Relaxed structures: R-3m RbDyO2(10-14) on I-42d CuInSe2(101)

4 cells of RbDyO2(10-14) on 3 of CuInSe2(101), with [1-210] along [11-1]; the film is strained by +4.1% and +2.5% in the plane and −1.9% along its normal. The learned potential PET-MAD placed the film on the substrate, for up to three pairs of terminations. DFT then relaxed up to 6 Å on each side of the interface, with the rest of the substrate held and the rest of the film rigid, and the same atoms of each slab alone.

The interface (30 Cu, 32 Dy, 30 In, 64 O, 32 Rb and 60 Se atoms), relaxed in r2SCAN+rVV10:
248
Lattice="-2.893 6.4874 0 -14.4651 -6.4874 0 0 0 60.48" pbc="T T F"
Se -13.08 -0.687 7.522
Se -7.294 -0.687 7.522
Se -4.401 5.8 7.522
Se -15.65 -3.128 8.691
Se -9.864 -3.128 8.691
Se -6.971 3.359 8.691
In -14.028 1.174 8.898
In -8.242 1.174 8.898
In -2.456 1.174 8.898
In -11.549 -1.331 9.465
In -5.763 -1.331 9.465
In -2.87 5.156 9.465
Se -13.145 -5.708 10.426
Se -10.252 0.78 10.426
Se -4.466 0.78 10.426
Cu -14.609 -3.773 10.748
Cu -8.823 -3.773 10.748
Cu -5.93 2.715 10.748
Se -13.173 -1.92 11.46
Se -7.387 -1.92 11.46
Se -4.494 4.567 11.46
Cu -14.447 0.029 12.089
Cu -8.661 0.029 12.089
Cu -2.875 0.029 12.089
Se -13.031 1.921 12.617
Se -7.245 1.921 12.617
Se -1.458 1.921 12.617
In -11.572 -2.544 13.411
In -5.786 -2.544 13.411
In -2.893 3.944 13.411
Se -15.737 -0.599 14.059
Se -9.951 -0.599 14.059
Se -4.165 -0.599 14.059
In -14.465 -5.142 14.706
In -11.572 1.345 14.706
In -5.786 1.345 14.706
Se -13.019 -3.12 15.51
Se -7.233 -3.12 15.51
Se -4.34 3.368 15.51
Cu -14.465 -1.253 16.001
Cu -8.679 -1.253 16.001
Cu -2.893 -1.253 16.001
Se -13.193 0.691 16.648
Se -7.407 0.691 16.648
Se -1.621 0.691 16.648
Cu -11.572 -3.852 17.296
Cu -8.679 2.635 17.296
Cu -2.893 2.635 17.296
Se -15.912 -1.986 17.787
Se -10.126 -1.986 17.787
Se -7.233 4.502 17.787
In -14.465 -6.451 18.59
In -11.572 0.037 18.59
In -5.786 0.037 18.59
Se -12.844 -4.506 19.238
Se -9.951 1.981 19.238
Se -4.165 1.981 19.238
In -14.465 -2.562 19.885
In -8.679 -2.562 19.885
In -5.786 3.926 19.885
Se -13.019 -0.54 20.689
Se -7.233 -0.54 20.689
Se -1.447 -0.54 20.689
Cu -11.572 -5.16 21.18
Cu -8.679 1.327 21.18
Cu -2.893 1.327 21.18
Se -10.3 -3.216 21.827
Se -7.407 3.271 21.827
Se -1.621 3.271 21.827
Cu -11.572 -1.272 22.474
Cu -5.786 -1.272 22.474
Cu -2.893 5.216 22.474
Se -15.912 0.595 22.965
Se -10.126 0.595 22.965
Se -4.34 0.595 22.965
In -14.465 -3.87 23.769
In -8.679 -3.87 23.769
In -5.786 2.617 23.769
Se -12.844 -1.926 24.417
Se -7.058 -1.926 24.417
Se -4.165 4.561 24.417
In -14.465 0.018 25.064
In -8.679 0.018 25.064
In -2.893 0.018 25.064
Se -10.126 -4.447 25.868
Se -7.233 2.041 25.868
Se -1.447 2.041 25.868
Cu -11.572 -2.58 26.359
Cu -5.786 -2.58 26.359
Cu -2.893 3.907 26.359
Se -16.086 -0.636 27.006
Se -10.3 -0.636 27.006
Se -4.514 -0.636 27.006
Cu -11.578 1.294 27.643
Cu -14.483 -5.195 27.656
Cu -5.753 1.344 27.656
Se -13.075 -3.282 28.071
Se -10.098 3.118 28.132
Se -4.307 3.206 28.165
In -8.656 -1.349 28.897
In -2.825 -1.218 28.929
In -14.529 -1.325 28.987
Se -12.976 0.712 29.513
Se -7.02 0.537 29.556
Se -1.24 0.721 29.647
In -11.81 -3.896 30.248
In -8.605 2.506 30.202
In -2.936 2.622 30.373
Se -10.244 -1.836 30.973
Cu -11.267 0.349 31.01
Se -7.087 4.422 31.1
Cu -13.964 -6.176 31.187
Se -15.847 -1.843 31.198
Cu -5.331 -0.031 31.165
Cu -8.578 -3.08 31.864
Se -4.605 1.961 32.088
Se -9.979 1.784 32.284
Se -12.972 -4.461 32.419
Cu -14.38 -2.488 32.953
Cu -5.334 -1.768 33.071
Rb -12.846 0.742 34.517
Rb -11.163 -2.476 34.711
Rb -5.318 3.834 34.687
O -14.318 -2.083 34.794
O -5.727 -1.996 34.811
Rb -3.848 0.629 34.904
O -7.227 1.212 35.096
O -12.902 -5.39 35.211
Dy -16.374 -1.034 35.243
Dy -7.78 -0.931 35.231
Dy -9.192 2.181 35.199
Dy -14.881 -4.37 35.269
O -8.412 -3.192 35.338
O -1.087 -0.052 35.34
O -9.85 -0.002 35.346
O -2.501 3.195 35.382
O -15.08 -4.365 37.415
O -16.524 -1.143 37.4
O -7.87 -1.071 37.379
O -9.355 2.181 37.377
Rb -4.814 -1.692 37.503
Rb -13.469 -1.635 37.486
Rb -12.028 -4.894 37.622
Dy -8.578 -3.335 37.569
Dy -10.034 -0.081 37.607
Dy -1.304 -0.137 37.622
Rb -6.272 1.573 37.567
Dy -2.749 3.119 37.597
O -10.64 -2.297 37.796
O -12.08 0.924 37.804
O -3.367 0.886 37.801
O -4.829 4.153 37.796
O -8.655 -3.396 39.882
O -10.101 -0.152 39.882
O -1.422 -0.152 39.882
O -2.869 3.092 39.882
Rb -14.379 -4.008 40.099
Dy -10.76 -2.389 40.098
Rb -15.825 -0.764 40.099
Rb -7.146 -0.764 40.099
Dy -12.206 0.855 40.098
Dy -3.527 0.855 40.098
Rb -8.592 2.48 40.099
Dy -4.974 4.098 40.098
O -11.421 -4.625 40.313
O -12.868 -1.381 40.313
O -4.189 -1.381 40.313
O -5.635 1.863 40.313
O -10.877 -2.446 42.388
O -12.324 0.798 42.388
O -3.645 0.798 42.388
O -5.091 4.041 42.388
Dy -11.536 -4.683 42.604
Rb -7.922 -3.058 42.605
Dy -12.982 -1.44 42.604
Dy -4.303 -1.44 42.604
Rb -9.369 0.185 42.605
Rb -0.69 0.185 42.605
Dy -5.75 1.804 42.604
Rb -2.136 3.429 42.605
O -13.644 -3.675 42.819
O -15.09 -0.432 42.819
O -6.411 -0.432 42.819
O -7.858 2.812 42.819
O -11.654 -4.741 44.893
O -13.1 -1.497 44.893
O -4.421 -1.497 44.893
O -5.868 1.747 44.893
Dy -13.759 -3.734 45.109
Rb -10.145 -2.109 45.11
Dy -15.205 -0.49 45.109
Dy -6.526 -0.49 45.109
Rb -11.591 1.135 45.11
Rb -2.912 1.135 45.11
Dy -7.972 2.753 45.109
Rb -4.359 4.378 45.11
O -14.42 -5.97 45.324
O -15.867 -2.726 45.324
O -7.188 -2.726 45.324
O -8.634 0.518 45.324
O -13.876 -3.791 47.399
O -15.323 -0.547 47.399
O -6.644 -0.547 47.399
O -8.09 2.696 47.399
Dy -14.535 -6.028 47.615
Rb -10.921 -4.403 47.616
Dy -15.981 -2.785 47.615
Dy -7.302 -2.785 47.615
Rb -12.368 -1.16 47.616
Rb -3.688 -1.16 47.616
Dy -8.749 0.459 47.615
Rb -5.135 2.084 47.616
O -9.41 -1.777 47.83
O -10.857 1.467 47.83
O -2.178 1.467 47.83
O -3.624 4.711 47.83
O -7.431 -2.841 49.925
O -8.878 0.403 49.925
O -0.199 0.403 49.925
O -1.645 3.646 49.925
Rb -13.244 -3.499 50.142
Rb -14.69 -0.255 50.142
Rb -6.011 -0.255 50.142
Rb -7.458 2.988 50.142
Dy -9.501 -1.823 50.152
Dy -10.947 1.42 50.152
Dy -2.268 1.42 50.152
Dy -3.715 4.664 50.152
O -10.192 -4.075 50.314
O -11.639 -0.831 50.314
O -2.96 -0.831 50.314
O -4.406 2.412 50.314
O -9.696 -1.912 52.401
O -11.143 1.331 52.401
O -2.464 1.331 52.401
O -3.91 4.575 52.401
Dy -10.422 -4.179 52.475
Dy -11.868 -0.935 52.475
Dy -3.189 -0.935 52.475
Dy -4.636 2.308 52.475
O -12.4 -3.121 52.703
O -13.847 0.123 52.703
O -5.168 0.123 52.703
O -6.614 3.366 52.703
Rb -14.039 -5.808 52.939
Rb -15.486 -2.565 52.939
Rb -6.807 -2.565 52.939
Rb -8.253 0.679 52.939

The strained slab of R-3m RbDyO2(10-14) alone (32 Dy, 64 O and 32 Rb atoms), relaxed in r2SCAN+rVV10:
128
Lattice="-2.893 6.4874 0 -14.4651 -6.4874 0 0 0 32" pbc="T T F"
Rb -11.193 -2.589 6.974
Rb -12.656 0.647 6.982
Rb -3.964 0.658 6.976
Rb -5.426 3.895 6.98
O -12.885 -5.303 7.186
O -14.332 -2.057 7.186
O -5.652 -2.06 7.187
O -7.099 1.186 7.187
Dy -14.854 -4.235 7.409
Dy -16.304 -0.993 7.408
Dy -7.621 -0.992 7.41
Dy -9.071 2.25 7.409
O -8.34 -3.257 7.473
O -9.786 -0.016 7.473
O -1.108 -0.013 7.473
O -2.554 3.229 7.472
O -15.076 -4.334 9.553
O -16.524 -1.091 9.553
O -7.843 -1.091 9.554
O -9.291 2.152 9.553
Rb -12.034 -4.909 9.737
Dy -8.532 -3.343 9.728
Rb -13.48 -1.667 9.737
Rb -4.801 -1.664 9.737
Dy -9.979 -0.1 9.728
Dy -1.3 -0.099 9.728
Rb -6.247 1.579 9.737
Dy -2.747 3.145 9.728
O -10.601 -2.322 9.933
O -12.048 0.921 9.933
O -3.369 0.922 9.932
O -4.816 4.166 9.933
O -8.626 -3.386 12.027
O -10.072 -0.142 12.027
O -1.393 -0.142 12.027
O -2.84 3.102 12.027
Rb -14.349 -3.998 12.244
Dy -10.73 -2.379 12.242
Rb -15.796 -0.754 12.244
Rb -7.117 -0.754 12.244
Dy -12.177 0.865 12.242
Dy -3.498 0.865 12.242
Rb -8.563 2.49 12.244
Dy -4.944 4.108 12.242
O -11.392 -4.615 12.457
O -12.838 -1.371 12.457
O -4.159 -1.371 12.457
O -5.606 1.872 12.457
O -10.848 -2.436 14.532
O -12.295 0.807 14.532
O -3.616 0.807 14.532
O -5.062 4.051 14.532
Dy -11.507 -4.673 14.748
Rb -7.893 -3.049 14.749
Dy -12.953 -1.43 14.748
Dy -4.274 -1.43 14.748
Rb -9.339 0.195 14.749
Rb -0.66 0.195 14.749
Dy -5.721 1.814 14.748
Rb -2.107 3.439 14.749
O -13.615 -3.666 14.963
O -15.061 -0.422 14.963
O -6.382 -0.422 14.963
O -7.829 2.822 14.963
O -11.624 -4.731 17.038
O -13.071 -1.487 17.038
O -4.392 -1.487 17.038
O -5.838 1.757 17.038
Dy -13.729 -3.724 17.253
Rb -10.116 -2.099 17.255
Dy -15.176 -0.48 17.253
Dy -6.497 -0.48 17.253
Rb -11.562 1.145 17.255
Rb -2.883 1.145 17.255
Dy -7.943 2.763 17.253
Rb -4.33 4.388 17.255
O -14.391 -5.96 17.468
O -15.837 -2.716 17.468
O -7.158 -2.716 17.468
O -8.605 0.528 17.468
O -13.847 -3.781 19.543
O -15.294 -0.537 19.543
O -6.615 -0.538 19.543
O -8.061 2.706 19.543
Dy -14.506 -6.018 19.759
Rb -10.892 -4.394 19.76
Dy -15.952 -2.775 19.759
Dy -7.273 -2.775 19.759
Rb -12.338 -1.15 19.76
Rb -3.659 -1.15 19.76
Dy -8.719 0.469 19.759
Rb -5.106 2.094 19.76
O -9.381 -1.767 19.974
O -10.828 1.477 19.974
O -2.149 1.477 19.974
O -3.595 4.721 19.974
O -14.635 -6.075 22.069
O -16.081 -2.831 22.069
O -7.402 -2.831 22.069
O -8.848 0.413 22.069
Rb -13.215 -3.489 22.286
Dy -9.471 -1.813 22.296
Rb -14.661 -0.245 22.286
Rb -5.982 -0.246 22.286
Dy -10.918 1.43 22.296
Dy -2.239 1.43 22.296
Rb -7.429 2.998 22.286
Dy -3.685 4.674 22.296
O -10.163 -4.065 22.459
O -11.61 -0.821 22.459
O -2.931 -0.821 22.459
O -4.377 2.422 22.459
O -9.667 -1.903 24.546
O -11.114 1.341 24.546
O -2.435 1.341 24.546
O -3.881 4.585 24.546
Dy -10.393 -4.169 24.62
Dy -11.839 -0.926 24.62
Dy -3.16 -0.926 24.62
Dy -4.607 2.318 24.62
O -12.371 -3.111 24.847
O -13.818 0.133 24.847
O -5.139 0.133 24.847
O -6.585 3.376 24.847
Rb -14.01 -5.798 25.084
Rb -15.457 -2.555 25.084
Rb -6.777 -2.555 25.084
Rb -8.224 0.689 25.084

The interface (30 Cu, 32 Dy, 30 In, 64 O, 32 Rb and 60 Se atoms), relaxed in r2SCAN+rVV10:
248
Lattice="-2.893 6.4874 0 -14.4651 -6.4874 0 0 0 60.48" pbc="T T F"
Se -12.857 -4.429 7.502
Se -9.964 2.059 7.502
Se -4.178 2.059 7.502
Cu -14.464 -5.808 8.276
Cu -11.571 0.68 8.276
Cu -5.785 0.68 8.276
Cu -14.17 -3.112 8.871
Cu -8.384 -3.112 8.871
Cu -5.491 3.376 8.871
Se -13.161 -0.758 9.05
Se -7.375 -0.758 9.05
Se -4.482 5.729 9.05
In -11.69 -5.101 9.694
In -8.797 1.387 9.694
In -3.011 1.387 9.694
Se -15.82 -3.203 10.509
Se -10.034 -3.203 10.509
Se -7.141 3.284 10.509
In -11.594 -1.179 11.098
In -5.808 -1.179 11.098
In -2.915 5.309 11.098
Se -13.01 -5.686 11.9
Se -10.117 0.802 11.9
Se -4.331 0.802 11.9
Cu -14.465 -3.834 12.392
Cu -8.679 -3.834 12.392
Cu -5.786 2.654 12.392
Se -13.193 -1.889 13.04
Se -7.407 -1.889 13.04
Se -4.514 4.598 13.04
Cu -14.465 0.055 13.687
Cu -8.679 0.055 13.687
Cu -2.893 0.055 13.687
Se -13.019 1.922 14.178
Se -7.233 1.922 14.178
Se -1.447 1.921 14.178
In -11.572 -2.544 14.982
In -5.786 -2.544 14.982
In -2.893 3.944 14.982
Se -15.737 -0.599 15.629
Se -9.951 -0.599 15.629
Se -4.165 -0.599 15.629
In -14.465 -5.142 16.276
In -11.572 1.345 16.276
In -5.786 1.345 16.276
Se -13.019 -3.12 17.08
Se -7.233 -3.12 17.08
Se -4.34 3.368 17.08
Cu -14.465 -1.253 17.571
Cu -8.679 -1.253 17.571
Cu -2.893 -1.253 17.571
Se -13.193 0.691 18.218
Se -7.407 0.691 18.218
Se -1.621 0.691 18.218
Cu -11.572 -3.852 18.866
Cu -8.679 2.635 18.866
Cu -2.893 2.635 18.866
Se -15.912 -1.986 19.357
Se -10.126 -1.986 19.357
Se -7.233 4.502 19.357
In -14.465 -6.451 20.16
In -11.572 0.037 20.16
In -5.786 0.037 20.16
Se -12.844 -4.506 20.808
Se -9.951 1.981 20.808
Se -4.165 1.981 20.808
In -14.465 -2.562 21.455
In -8.679 -2.562 21.455
In -5.786 3.926 21.455
Se -13.019 -0.54 22.259
Se -7.233 -0.54 22.259
Se -1.447 -0.54 22.259
Cu -11.572 -5.16 22.75
Cu -8.679 1.327 22.75
Cu -2.893 1.327 22.75
Se -10.3 -3.216 23.397
Se -7.407 3.271 23.397
Se -1.621 3.271 23.397
Cu -11.572 -1.272 24.045
Cu -5.786 -1.272 24.045
Cu -2.893 5.216 24.045
Se -15.912 0.595 24.536
Se -10.126 0.595 24.536
Se -4.34 0.595 24.536
In -14.465 -3.87 25.339
In -8.679 -3.87 25.339
In -5.786 2.617 25.339
Se -12.844 -1.926 25.987
Se -7.058 -1.926 25.987
Se -4.165 4.561 25.987
In -14.465 0.018 26.634
In -8.679 0.018 26.634
In -2.893 0.018 26.634
Se -10.162 -4.436 27.414
Se -1.47 2.04 27.434
Se -7.2 2.019 27.465
Cu -11.596 -2.563 27.985
Cu -5.749 -2.571 27.986
Cu -2.937 3.872 27.975
Se -16.171 -0.601 28.502
Se -10.312 -0.598 28.552
Se -4.441 -0.623 28.608
Cu -14.663 -5.267 29.325
Cu -11.778 1.2 29.285
Cu -5.784 1.319 29.334
Se -7.469 -3.312 29.543
Se -13.212 -3.324 29.581
Se -4.261 3.12 29.86
In -14.599 -1.234 30.463
In -8.679 -1.17 30.545
In -2.646 -1.176 30.507
In -8.157 2.822 30.747
In -11.077 -3.665 30.929
Se -12.876 0.562 31.307
Se -6.992 0.62 31.319
Se -1.189 0.693 31.432
In -2.964 2.532 32.134
Se -4.382 -1.879 32.25
Se -10.344 -1.746 32.418
Se -15.754 -2.004 32.553
O -3.557 2.276 34.071
Rb -12.945 -3.707 34.633
Rb -5.892 -0.663 34.822
Rb -7.209 2.562 34.827
Rb -14.105 -0.359 34.853
O -5.202 5.39 35.048
O -12.625 2.092 35.13
Dy -3.202 4.476 35.135
O -11.216 -1.133 35.158
Dy -1.76 1.039 35.183
Dy -9.235 -2.238 35.285
Dy -10.653 1.042 35.302
O -14.195 -6.342 35.351
O -15.662 -3.216 35.432
O -8.525 0.056 35.378
O -9.951 3.301 35.367
O -3.184 4.38 37.325
O -1.789 1.13 37.358
O -8.97 -2.107 37.458
O -10.424 1.154 37.451
Rb -4.821 1.706 37.547
Rb -6.193 4.97 37.531
Rb -10.605 -4.747 37.635
Dy -15.532 -3.095 37.608
Rb -12.061 -1.547 37.636
Dy -8.32 0.134 37.624
Dy -16.953 0.163 37.637
Dy -9.746 3.395 37.618
O -13.47 -4.132 37.841
O -14.925 -0.861 37.837
O -6.217 -0.851 37.807
O -7.652 2.367 37.811
O -15.432 -3.048 39.908
O -16.878 0.196 39.908
O -8.199 0.196 39.908
O -9.646 3.439 39.908
Dy -13.327 -4.055 40.124
Rb -9.708 -2.436 40.125
Dy -14.773 -0.811 40.124
Dy -6.094 -0.811 40.124
Rb -11.154 0.808 40.125
Rb -2.475 0.808 40.125
Dy -7.541 2.433 40.124
Rb -3.922 4.051 40.125
O -12.665 -1.819 40.339
O -14.112 1.425 40.339
O -5.433 1.425 40.339
O -6.879 4.668 40.339
O -13.209 -3.998 42.414
O -14.655 -0.754 42.414
O -5.976 -0.754 42.414
O -7.423 2.49 42.414
Dy -12.551 -1.76 42.63
Rb -8.932 -0.142 42.631
Dy -13.997 1.483 42.63
Dy -5.318 1.483 42.63
Rb -10.378 3.102 42.631
Rb -1.699 3.102 42.631
Dy -6.765 4.727 42.63
Rb -3.146 6.346 42.631
O -10.443 -2.768 42.845
O -11.889 0.476 42.845
O -3.21 0.476 42.845
O -4.657 3.719 42.845
O -12.433 -1.703 44.919
O -13.879 1.541 44.919
O -5.2 1.541 44.919
O -6.647 4.784 44.919
Rb -13.942 -4.335 45.136
Dy -10.328 -2.71 45.135
Rb -15.388 -1.091 45.136
Rb -6.709 -1.091 45.136
Dy -11.774 0.534 45.135
Dy -3.095 0.534 45.135
Rb -8.156 2.153 45.136
Dy -4.542 3.778 45.135
O -9.666 -0.474 45.35
O -11.113 2.77 45.35
O -2.434 2.77 45.35
O -3.88 6.014 45.35
O -10.21 -2.653 47.425
O -11.657 0.591 47.425
O -2.977 0.591 47.425
O -4.424 3.835 47.425
Rb -13.165 -2.04 47.642
Dy -9.552 -0.415 47.641
Rb -14.612 1.203 47.642
Rb -5.933 1.203 47.642
Dy -10.998 2.828 47.641
Dy -2.319 2.828 47.641
Rb -7.379 4.447 47.642
Dy -3.766 6.072 47.641
O -14.676 -4.667 47.856
O -16.123 -1.423 47.856
O -7.444 -1.423 47.856
O -8.89 1.82 47.856
O -9.423 -0.359 49.951
O -10.869 2.885 49.951
O -2.19 2.885 49.951
O -3.637 6.128 49.951
Dy -14.586 -4.62 50.178
Rb -10.842 -2.945 50.168
Dy -16.032 -1.377 50.178
Dy -7.353 -1.377 50.178
Rb -12.289 0.299 50.168
Rb -3.61 0.299 50.168
Dy -8.8 1.867 50.178
Rb -5.057 3.543 50.168
O -13.894 -2.369 50.34
O -15.341 0.875 50.34
O -6.661 0.875 50.34
O -8.108 4.119 50.34
O -14.39 -4.531 52.428
O -15.837 -1.287 52.428
O -7.158 -1.288 52.428
O -8.604 1.956 52.428
Dy -13.665 -2.264 52.502
Dy -15.111 0.979 52.502
Dy -6.432 0.979 52.502
Dy -7.879 4.223 52.502
O -11.686 -3.323 52.729
O -13.133 -0.079 52.729
O -4.453 -0.079 52.729
O -5.9 3.165 52.729
Rb -10.047 -0.635 52.966
Rb -11.494 2.608 52.966
Rb -2.815 2.608 52.966
Rb -4.261 5.852 52.966
